Relaxed structures from a DFT study of the Σ3 (110)/(114)[1-10] asymmetric tilt grain boundary in diamond-cubic Si

They can include metastable forms and reference structures, such as a clean host or a free molecule. Learned potentials proposed many of the starting structures, and made any amorphous part.

One form of the boundary (Si196), relaxed in r2SCAN:
196
Lattice="7.6993 0 0 3.8497 16.3327 0 -1.9255 -4.426 31.5361" pbc="T T T"
Si 2.889 8.849 0.072
Si 6.735 8.852 0.07
Si 4.812 12.984 0.101
Si 8.661 12.98 0.098
Si 6.738 14.327 0.061
Si 10.585 14.327 0.069
Si 8.661 6.009 1.75
Si 2.887 4.685 1.835
Si 6.738 4.683 1.832
Si 4.813 6.008 1.756
Si 0.962 0.75 1.924
Si 4.811 0.753 1.938
Si 6.738 15.738 1.947
Si 2.891 10.224 1.999
Si 6.733 10.226 1.998
Si 4.812 11.604 2.021
Si 8.662 11.59 2.01
Si 10.585 15.739 1.951
Si 8.661 7.333 3.648
Si 4.813 7.322 3.664
Si 0.962 2.105 3.856
Si 4.812 2.113 3.874
Si 2.885 3.459 3.856
Si 6.738 3.458 3.854
Si 2.89 8.891 3.927
Si 6.734 8.892 3.927
Si 4.812 13.067 3.905
Si 8.662 13.05 3.884
Si 6.747 14.415 3.887
Si 10.576 14.416 3.89
Si 4.811 9.625 5.348
Si 8.661 9.629 5.332
Si 4.812 6.162 5.71
Si 8.661 6.177 5.69
Si 2.906 -0.563 5.833
Si 6.717 -0.563 5.835
Si 0.962 0.761 5.791
Si 2.878 4.834 5.788
Si 6.745 4.833 5.787
Si 4.811 0.843 5.862
Si 4.811 11.859 5.931
Si 8.661 11.858 5.916
Si 4.812 8.079 7.111
Si 8.661 8.088 7.09
Si 2.88 12.201 7.206
Si 6.743 12.201 7.206
Si 0.962 2.121 7.708
Si 4.811 2.241 7.819
Si 2.834 3.56 7.772
Si 6.789 3.56 7.771
Si 6.742 14.453 7.813
Si 10.581 14.453 7.814
Si 2.877 8.451 8.392
Si 6.746 8.451 8.392
Si 2.881 10.73 9.048
Si 6.743 10.73 9.048
Si 4.812 14.864 9.081
Si 8.661 14.892 9.092
Si 0.962 0.789 9.686
Si 4.811 0.821 9.725
Si 2.197 4.792 9.716
Si 7.426 4.792 9.716
Si 2.831 7.028 10.269
Si 6.791 7.028 10.269
Si 4.812 11.181 10.314
Si 8.661 11.192 10.339
Si 2.869 1.227 10.989
Si 6.753 1.226 10.988
Si 4.812 13.452 10.967
Si 8.661 13.469 10.973
Si 4.811 7.446 11.52
Si 2.817 3.488 11.608
Si 6.806 3.488 11.608
Si 8.661 7.569 11.608
Si 4.811 9.75 12.181
Si 8.661 9.828 12.267
Si 6.731 13.902 12.251
Si 10.592 13.902 12.251
Si 4.811 3.948 12.803
Si 2.88 -0.162 12.891
Si 6.744 -0.162 12.891
Si 0.962 3.904 12.982
Si 4.812 6.183 13.508
Si 8.661 6.194 13.536
Si 2.92 10.248 13.511
Si 6.703 10.248 13.511
Si 0.962 0.286 14.184
Si 4.812 0.289 14.158
Si 2.903 12.523 14.161
Si 6.721 12.523 14.161
Si 4.812 2.567 14.749
Si 2.895 6.638 14.806
Si 6.728 6.638 14.806
Si 0.962 2.538 14.873
Si 2.915 8.902 15.445
Si 6.709 8.902 15.445
Si 8.662 12.975 15.427
Si 4.812 12.99 15.462
Si 0.962 -1.068 16.109
Si 4.812 -1.084 16.074
Si 2.915 3.005 16.091
Si 6.709 3.005 16.091
Si 2.896 5.269 16.73
Si 6.728 5.269 16.731
Si 8.662 9.369 16.663
Si 4.812 9.339 16.787
Si 2.903 -0.617 17.375
Si 6.72 -0.617 17.375
Si 4.812 11.618 17.378
Si 8.661 11.621 17.352
Si 2.921 1.658 18.025
Si 6.704 1.659 18.025
Si 0.962 5.713 18
Si 4.812 5.724 18.028
Si 8.662 8.003 18.554
Si 2.879 12.068 18.645
Si 6.744 12.069 18.645
Si 4.812 7.959 18.733
Si -0.968 -1.996 19.285
Si 2.892 -1.995 19.285
Si 0.963 2.079 19.27
Si 4.812 2.156 19.355
Si 0.963 4.337 19.928
Si 2.817 8.418 19.929
Si 6.807 8.418 19.928
Si 4.812 4.461 20.016
Si 2.87 10.68 20.548
Si 6.754 10.68 20.548
Si 0.962 -1.562 20.563
Si 4.812 -1.545 20.569
Si 0.962 0.714 21.197
Si 4.812 0.726 21.222
Si 2.832 4.879 21.268
Si 6.792 4.879 21.267
Si 2.198 7.114 21.82
Si 7.426 7.114 21.82
Si 4.812 11.085 21.811
Si 8.662 11.118 21.85
Si 0.962 -2.986 22.444
Si 4.812 -2.957 22.455
Si 2.88 1.177 22.488
Si 6.743 1.177 22.488
Si 2.878 3.456 23.144
Si 6.746 3.456 23.144
Si -0.957 -2.547 23.722
Si 2.882 -2.547 23.723
Si 4.812 9.665 23.717
Si 2.834 8.347 23.765
Si 6.789 8.347 23.765
Si 8.661 9.785 23.828
Si 2.881 -0.294 24.33
Si 6.744 -0.294 24.33
Si 0.962 3.819 24.446
Si 4.812 3.828 24.425
Si 0.962 0.048 25.62
Si 4.812 0.048 25.605
Si 2.879 7.073 25.749
Si 6.745 7.073 25.748
Si 4.812 11.064 25.674
Si 8.661 11.146 25.745
Si 2.906 12.469 25.701
Si 6.717 12.47 25.704
Si 0.963 5.73 25.847
Si 4.812 5.744 25.827
Si 0.962 2.278 26.204
Si 4.812 2.281 26.188
Si -0.953 -2.509 27.646
Si 2.877 -2.509 27.649
Si 4.812 -1.16 27.631
Si 2.889 3.015 27.609
Si 6.733 3.016 27.609
Si 0.962 -1.144 27.652
Si 2.885 8.448 27.682
Si 6.738 8.448 27.68
Si 4.812 9.794 27.662
Si 8.661 9.802 27.68
Si 0.962 4.574 27.888
Si 4.811 4.584 27.872
Si 0.962 0.317 29.526
Si 4.812 0.303 29.516
Si 2.891 1.681 29.538
Si 6.733 1.682 29.537
Si -0.961 -3.833 29.585
Si 2.886 -3.832 29.59
Si 4.812 11.154 29.598
Si 8.661 11.157 29.612
Si 2.886 7.224 29.704
Si 6.736 7.222 29.701
Si 0.962 5.898 29.786
Si 4.81 5.898 29.78
Si 0.962 -1.074 31.439
Si 4.811 -1.078 31.435
Si -0.962 -2.42 31.467
Si 2.886 -2.42 31.475
Si 2.888 3.054 31.467
Si 6.734 3.058 31.464

One form of the boundary (Si196), relaxed in r2SCAN:
196
Lattice="7.6993 0 0 3.8497 16.3327 0 -1.313 6.4675 31.6168" pbc="T T T"
Si 4.778 0.696 0.005
Si 2.898 10.197 0.02
Si 10.578 15.702 0.047
Si 6.737 10.22 0.089
Si 4.821 11.588 0.086
Si 8.69 11.573 0.066
Si 6.704 3.288 1.761
Si 2.773 3.375 1.833
Si 4.801 7.495 1.838
Si 0.942 1.965 1.857
Si 4.743 2.049 1.91
Si 8.621 7.504 1.942
Si 2.888 8.851 1.963
Si 6.732 8.885 2.024
Si 4.895 12.981 1.992
Si 8.757 12.966 1.98
Si 6.825 14.326 1.956
Si 10.666 14.344 1.978
Si 4.557 5.9 3.518
Si 6.558 4.608 3.634
Si 2.586 4.713 3.73
Si 8.3 6.135 3.829
Si 3.051 10.268 3.876
Si 6.878 10.304 3.947
Si 8.824 11.645 3.924
Si 4.942 11.665 3.932
Si 6.849 15.707 3.882
Si 10.695 15.727 3.903
Si 4.922 17.077 3.884
Si 8.761 17.081 3.881
Si 4.395 6.928 5.551
Si 3.019 3.506 5.706
Si 6.855 3.49 5.715
Si 6.879 6.982 5.653
Si 1.102 2.148 5.815
Si 4.933 2.138 5.803
Si 6.909 14.36 5.817
Si 3.344 9.014 5.853
Si 4.963 13.041 5.872
Si 8.865 13.03 5.859
Si 3.056 14.455 5.891
Si 7.097 9.216 6.037
Si 3.371 5.393 7.078
Si 7.1 5.314 7.243
Si 9.112 9.424 7.19
Si 5.14 9.56 7.274
Si 6.933 15.737 7.729
Si 9.006 11.693 7.82
Si 3.085 15.864 7.844
Si 5.059 17.194 7.8
Si 8.799 17.183 7.783
Si 5.087 11.79 7.89
Si 1.408 5.756 8.377
Si 5.174 5.679 8.534
Si 1.295 8.014 9.074
Si 5.119 8.008 9.081
Si 7.065 12.133 9.099
Si 3.169 12.207 9.152
Si 1.922 2.078 9.749
Si 7.027 14.399 9.708
Si 4.391 2.063 9.758
Si 3.149 14.465 9.77
Si 1.381 4.335 10.278
Si 7.053 8.463 10.338
Si 5.085 4.269 10.381
Si 3.203 8.474 10.378
Si 7.042 10.733 10.996
Si 3.184 10.754 11.014
Si 5.117 14.838 11.014
Si 8.916 14.852 11.037
Si 7.092 4.728 11.555
Si 5.176 17.102 11.642
Si 3.206 4.844 11.68
Si 8.878 17.107 11.653
Si 7.057 7.034 12.211
Si 3.205 7.111 12.31
Si 5.122 11.185 12.284
Si 8.955 11.181 12.294
Si 3.184 17.56 12.839
Si 5.112 13.454 12.922
Si 8.943 13.451 12.932
Si 7.026 17.523 13.027
Si 7.072 3.465 13.543
Si 5.166 7.533 13.547
Si 3.188 3.474 13.599
Si 1.244 7.528 13.551
Si 1.254 9.803 14.204
Si 5.141 9.807 14.197
Si 3.182 13.901 14.192
Si 7.027 13.899 14.225
Si 5.143 3.924 14.828
Si 3.184 16.179 14.786
Si 1.261 3.915 14.871
Si 7.03 16.15 14.915
Si 1.248 6.184 15.49
Si 5.159 6.185 15.481
Si 3.2 10.255 15.466
Si 7.046 10.271 15.506
Si 3.19 12.529 16.111
Si 5.077 16.615 16.135
Si 8.988 16.616 16.127
Si 7.036 12.545 16.151
Si 3.206 6.65 16.702
Si 8.975 18.886 16.745
Si 7.052 6.621 16.831
Si 5.093 18.876 16.789
Si 3.209 8.901 17.392
Si 7.054 8.899 17.425
Si 5.095 12.993 17.42
Si 8.982 12.998 17.413
Si 7.048 19.327 18.017
Si 5.07 15.267 18.07
Si 8.992 15.272 18.066
Si 3.164 19.335 18.074
Si 3.21 5.278 18.59
Si 1.293 9.35 18.685
Si 5.124 9.347 18.694
Si 7.052 5.24 18.778
Si 1.281 11.619 19.323
Si 5.114 11.615 19.333
Si 7.031 15.689 19.307
Si 3.179 15.767 19.406
Si 7.03 17.957 19.937
Si 1.358 5.694 19.964
Si 5.06 5.699 19.974
Si 3.144 18.073 20.062
Si 1.32 7.949 20.58
Si 5.119 7.962 20.603
Si 7.052 12.046 20.603
Si 3.194 12.067 20.621
Si 7.033 14.326 21.239
Si 5.151 18.531 21.236
Si 3.183 14.337 21.279
Si 8.855 18.466 21.339
Si 7.087 8.335 21.847
Si 3.209 8.401 21.909
Si 5.845 20.737 21.859
Si 8.314 20.723 21.868
Si 7.067 10.593 22.465
Si 3.171 10.667 22.518
Si 5.117 14.792 22.536
Si 8.941 14.787 22.543
Si 5.062 17.122 23.083
Si 8.828 17.044 23.24
Si 5.149 11.01 23.726
Si 1.437 5.617 23.834
Si 5.177 5.606 23.817
Si 7.151 6.936 23.772
Si 1.23 11.108 23.796
Si 3.303 7.063 23.888
Si 5.096 13.24 24.343
Si 1.124 13.376 24.427
Si 3.136 17.487 24.374
Si 6.865 17.407 24.539
Si 3.139 13.585 25.58
Si 7.18 8.345 25.726
Si 5.273 9.759 25.745
Si 3.327 8.441 25.8
Si 1.371 9.77 25.758
Si 6.892 13.786 25.764
Si 5.303 20.662 25.814
Si 9.134 20.652 25.801
Si 3.381 19.31 25.902
Si 7.217 19.294 25.911
Si 3.357 15.818 25.964
Si 5.841 15.872 26.066
Si 1.475 5.719 27.736
Si 5.314 5.724 27.733
Si -0.459 7.074 27.713
Si 3.387 7.093 27.735
Si 5.294 11.136 27.684
Si 1.412 11.155 27.693
Si 3.357 12.496 27.67
Si 7.185 12.532 27.741
Si 1.936 16.665 27.788
Si 7.65 18.087 27.886
Si 3.678 18.192 27.983
Si 5.679 16.9 28.099
Si -0.43 8.457 29.639
Si 1.479 9.835 29.637
Si 5.341 9.819 29.625
Si 3.504 13.915 29.593
Si 3.411 8.474 29.661
Si 7.348 13.949 29.654
Si 1.615 15.296 29.675
Si 5.493 20.752 29.706
Si 5.434 15.305 29.779
Si 7.463 19.426 29.784
Si 9.294 20.835 29.76
Si 3.532 19.512 29.856
Si 5.414 11.212 31.531
Si 3.499 12.581 31.528
Si -0.342 7.099 31.57
Si 1.546 11.228 31.55
Si 7.338 12.603 31.596
Si 5.458 22.104 31.612

One form of the boundary (Si194), relaxed in r2SCAN:
194
Lattice="7.6993 0 0 3.8497 16.3327 0 -1.9229 6.4486 31.4844" pbc="T T T"
Si 2.873 10.247 0.046
Si 10.63 15.607 0.008
Si 6.696 15.706 0.034
Si 6.751 10.186 0.072
Si 4.831 11.556 0.077
Si 8.643 11.601 0.11
Si 2.904 3.234 1.696
Si 4.877 2.011 1.873
Si 0.9 2.068 1.901
Si 6.72 3.502 1.889
Si 4.764 7.497 1.878
Si 8.71 7.474 1.881
Si 6.745 8.787 1.976
Si 2.879 8.905 1.96
Si 4.853 12.923 2.01
Si 8.622 12.945 2.038
Si 10.597 14.274 1.988
Si 6.727 14.362 1.988
Si 2.902 4.527 3.562
Si 6.732 4.933 3.805
Si 1.156 6.082 3.757
Si 4.624 6.103 3.758
Si 2.883 10.291 3.91
Si 4.882 11.538 3.941
Si 10.593 15.703 3.875
Si 6.733 15.776 3.908
Si 4.78 17.125 3.894
Si 8.695 17.109 3.889
Si 6.74 10.002 4.006
Si 8.591 11.55 3.957
Si 2.886 6.874 5.27
Si 2.892 3.467 5.682
Si 0.912 2.224 5.811
Si 4.867 2.216 5.805
Si 6.736 3.706 5.765
Si 4.849 12.992 5.82
Si 8.626 12.999 5.832
Si 2.891 14.315 5.776
Si 2.884 9.071 5.924
Si 6.735 14.437 5.852
Si 6.737 8.502 6.016
Si 6.739 5.835 6.954
Si 2.891 5.387 7.07
Si 4.853 9.349 7.176
Si 8.618 9.353 7.179
Si 2.891 15.712 7.672
Si 4.747 17.185 7.736
Si 8.731 17.181 7.733
Si 4.856 11.636 7.765
Si 8.619 11.638 7.772
Si 6.737 15.866 7.781
Si 0.948 5.803 8.343
Si 4.832 5.804 8.344
Si 2.889 12.056 9.012
Si 0.998 8.027 9.106
Si 4.778 8.027 9.106
Si 6.736 12.142 9.073
Si 2.889 14.34 9.624
Si 0.271 2.066 9.687
Si 5.505 2.065 9.684
Si 6.737 14.422 9.679
Si 0.884 4.319 10.194
Si 4.893 4.318 10.194
Si 6.738 8.469 10.343
Si 2.888 8.484 10.384
Si 4.789 14.812 10.94
Si 8.687 14.811 10.939
Si 6.737 10.745 10.972
Si 2.889 10.75 10.973
Si 2.889 4.728 11.441
Si 6.738 4.847 11.574
Si 4.738 17.081 11.565
Si 8.737 17.08 11.563
Si 2.888 7.008 12.193
Si 4.811 11.188 12.248
Si 8.665 11.188 12.246
Si 6.738 7.097 12.26
Si 6.738 17.54 12.755
Si 4.808 13.456 12.868
Si 8.667 13.456 12.867
Si 2.888 17.502 12.941
Si 2.889 3.453 13.442
Si 6.738 3.459 13.501
Si 0.994 7.512 13.507
Si 4.782 7.512 13.508
Si 0.981 9.792 14.144
Si 4.795 9.792 14.145
Si 6.738 13.908 14.132
Si 2.888 13.9 14.157
Si 6.738 16.185 14.717
Si 0.98 3.902 14.769
Si 4.797 3.902 14.769
Si 2.888 16.153 14.839
Si 0.99 6.16 15.43
Si 4.787 6.16 15.431
Si 6.738 10.244 15.407
Si 2.888 10.259 15.445
Si 6.738 12.522 16.04
Si 2.888 12.538 16.077
Si 4.839 16.621 16.054
Si 8.636 16.621 16.054
Si 6.738 6.628 16.645
Si 4.829 18.88 16.715
Si 8.646 18.88 16.716
Si 2.888 6.596 16.767
Si 6.738 8.882 17.327
Si 4.831 12.989 17.339
Si 8.645 12.989 17.341
Si 2.888 8.873 17.352
Si 4.844 15.27 17.977
Si 8.632 15.27 17.977
Si 2.888 19.323 17.983
Si 6.738 19.328 18.043
Si 6.738 5.279 18.543
Si 0.959 9.325 18.618
Si 4.818 9.325 18.617
Si 2.888 5.241 18.73
Si 0.962 11.593 19.238
Si 4.815 11.593 19.237
Si 2.889 15.684 19.225
Si 6.738 15.773 19.292
Si 0.889 5.701 19.921
Si 4.888 5.701 19.92
Si 2.888 17.935 19.91
Si 6.737 18.053 20.044
Si 0.939 7.97 20.546
Si 4.838 7.97 20.544
Si 2.889 12.036 20.513
Si 6.737 12.031 20.511
Si 2.888 14.312 21.142
Si 6.738 14.298 21.1
Si 4.733 18.463 21.291
Si 8.742 18.462 21.29
Si 2.889 8.359 21.806
Si 4.121 20.716 21.8
Si 9.355 20.715 21.798
Si 6.737 8.441 21.861
Si 2.89 10.639 22.411
Si 4.848 14.755 22.379
Si 8.628 14.755 22.379
Si 6.737 10.726 22.472
Si 4.794 16.977 23.141
Si 8.678 16.978 23.142
Si 4.879 5.596 23.748
Si 2.889 6.915 23.703
Si 1.007 11.143 23.712
Si 4.771 11.145 23.719
Si 0.895 5.601 23.751
Si 6.735 7.069 23.813
Si 1.008 13.429 24.306
Si 4.773 13.432 24.309
Si 6.735 17.394 24.414
Si 2.887 16.947 24.53
Si 2.889 14.28 25.468
Si 2.891 8.344 25.633
Si 6.742 13.71 25.56
Si 6.735 8.467 25.709
Si 1 9.782 25.653
Si 4.777 9.789 25.665
Si 2.89 19.076 25.719
Si 4.759 20.565 25.679
Si 8.715 20.557 25.674
Si 6.734 19.314 25.803
Si 6.74 15.908 26.215
Si 1.035 11.232 27.527
Si 4.744 11.243 27.544
Si 2.886 12.779 27.479
Si 0.931 5.673 27.595
Si 4.846 5.657 27.59
Si 2.893 7.005 27.577
Si -0.967 7.078 27.609
Si 6.743 12.49 27.575
Si 5.002 16.678 27.726
Si 8.47 16.699 27.727
Si 2.894 17.848 27.679
Si 6.724 18.255 27.923
Si 1.004 9.836 29.446
Si 2.9 8.42 29.496
Si -0.971 8.507 29.497
Si 4.773 9.859 29.474
Si 6.747 13.876 29.524
Si 2.881 13.994 29.508
Si 0.916 15.307 29.603
Si 4.862 15.284 29.607
Si 2.906 19.28 29.596
Si 8.726 20.713 29.584
Si 4.749 20.77 29.612
Si 6.722 19.547 29.788
Si 0.983 11.18 31.375
Si 4.795 11.226 31.407
Si 6.753 12.534 31.439
Si 2.875 12.595 31.412
Si 2.93 7.076 31.45
Si -1.004 7.175 31.476

The cleaved cell (Si16), relaxed in r2SCAN:
16
Lattice="3.8497 0 0 0 5.4442 0 0 0 28.3986" pbc="T T F"
Si 3.847 1.464 7.265
Si 1.922 0.334 7.962
Si 3.847 2.637 9.338
Si 1.922 3.975 9.4
Si 3.847 1.313 11.293
Si 1.922 5.394 11.321
Si 3.847 2.665 13.23
Si 1.922 4.023 13.246
Si 3.847 1.301 15.153
Si 1.922 5.387 15.169
Si 3.847 2.672 17.078
Si 1.922 4.035 17.106
Si 3.847 1.253 18.999
Si 1.922 5.359 19.06
Si 3.847 3.056 20.437
Si 1.922 4.186 21.134
